Relaxed structures: In0.875Ga0.125As/In0.1875Al0.8125As0.625Sb0.375 on In0.625Al0.375As(001)

Each layer is strained to the substrate's lattice, and an alloy is one quasirandom cell.

Bulk In0.1875Al0.8125As0.625Sb0.375, strained in its (001) plane (13 Al, 10 As, 3 In and 6 Sb atoms), relaxed in r2SCAN+rVV10:
32
Lattice="8.3835 0 0 0 8.3835 0 0 0 11.8213" pbc="T T T"
Al 4.17 4.295 0.834
In 4.176 8.279 0.816
In 0.007 0.001 0.937
Al 0.017 4.204 0.94
As 2.141 4.226 2.263
As 6.237 4.225 2.259
As 2.136 8.355 2.445
As 6.241 8.356 2.448
Al 2.214 2.134 3.625
Al 6.147 2.137 3.668
Al 2.117 6.249 3.718
Al 6.26 6.246 3.757
As 0.027 6.181 5.037
As 4.15 2.111 5.141
Sb 0.016 2.186 5.066
As 4.157 6.274 5.132
Al 4.095 4.201 6.508
Al 4.097 8.375 6.507
Al 0.118 4.312 6.607
In 0.09 8.269 6.618
As 2.14 4.231 8.028
Sb 6.267 4.235 8.014
As 2.235 8.349 8.135
Sb 6.167 8.343 8.143
Al 2.127 2.128 9.401
Al 2.219 6.253 9.516
Al 6.29 2.14 9.583
Al 6.153 6.236 9.707
Sb 0.06 2.185 11.065
Sb 4.157 2.19 11.081
Sb 0.037 6.209 11.06
As 4.136 6.17 11.081

A superlattice of the two layers (19 Al, 41 As, 3 Ga, 26 In and 7 Sb atoms), relaxed in r2SCAN:
96
Lattice="8.3835 0 0 0 8.3835 0 0 0 36.1651" pbc="T T T"
In 4.193 0.006 0.625
Ga 4.196 4.21 0.671
In -0.001 4.266 0.747
In 8.382 8.315 0.692
As 2.114 0.002 2.229
As 2.213 4.198 2.17
As 6.171 4.206 2.164
As 6.269 8.376 2.222
In 2.113 2.113 3.792
In 6.269 2.112 3.757
In 2.133 6.277 3.774
In 6.246 6.277 3.774
As 8.361 2.104 5.345
As 8.379 6.279 5.304
As 4.212 2.095 5.377
As 4.192 6.289 5.373
In 4.216 4.203 6.935
In 8.355 4.212 6.913
In 4.214 8.373 6.937
In 8.355 8.361 6.917
As 2.089 4.188 8.446
As 2.098 0.002 8.462
As 6.289 4.286 8.546
As 6.276 8.283 8.56
In 2.118 2.105 10.019
In 6.268 2.101 10.021
In 2.112 6.277 10.014
Ga 6.269 6.273 10.022
As 8.286 6.298 11.447
As 0.002 2.072 11.537
As 4.284 6.208 11.534
As 4.193 2.176 11.63
Ga 4.214 4.214 13.025
In 8.369 4.207 13.022
In 4.209 8.359 13.09
In 8.362 8.355 13.082
As 2.193 4.212 14.463
As 6.195 4.187 14.495
As 2.088 8.365 14.643
As 6.291 8.381 14.678
In 2.113 2.157 16.123
In 2.094 6.224 16.149
In 6.285 6.221 16.146
In 6.266 2.156 16.157
As 0.002 2.219 17.713
As 4.184 2.187 17.743
As 4.194 6.172 17.708
As 8.376 6.165 17.736
In 8.369 0.007 19.17
Al 4.193 4.202 19.155
Al 8.374 4.184 19.199
In 4.199 8.349 19.163
As 2.122 4.2 20.536
As 6.251 4.196 20.579
As 2.102 8.363 20.718
As 6.272 8.365 20.768
Al 2.189 2.129 21.931
Al 6.168 2.131 22.004
Al 2.111 6.239 21.991
Al 6.263 6.235 22.057
As 0.032 6.176 23.343
As 4.14 2.105 23.444
Sb 0.021 2.183 23.413
As 4.149 6.272 23.426
Al 4.092 4.2 24.818
Al 4.093 8.371 24.818
Al 0.119 4.318 24.932
In 0.091 8.257 24.945
Sb 6.265 4.238 26.341
As 2.142 4.234 26.352
As 2.24 8.347 26.458
Sb 6.161 8.342 26.468
Al 2.127 2.128 27.727
Al 2.22 6.255 27.844
Al 6.291 2.14 27.917
Al 6.151 6.239 28.042
Sb 0.066 2.176 29.404
Sb 4.152 2.201 29.415
Sb 0.042 6.226 29.399
As 4.131 6.17 29.413
Al 4.162 4.305 31.003
In 4.165 8.282 30.966
In 0.026 0.005 31.135
Al 0.028 4.21 31.085
As 2.131 4.24 32.448
As 6.252 4.241 32.393
As 6.219 8.36 32.604
As 2.168 8.36 32.657
Al 2.241 2.159 33.832
Al 6.142 2.16 33.798
Al 2.119 6.244 33.947
Al 6.265 6.244 33.914
Sb 8.375 2.126 35.188
As 8.377 6.264 35.228
As 4.2 2.227 35.322
As 4.198 6.177 35.324
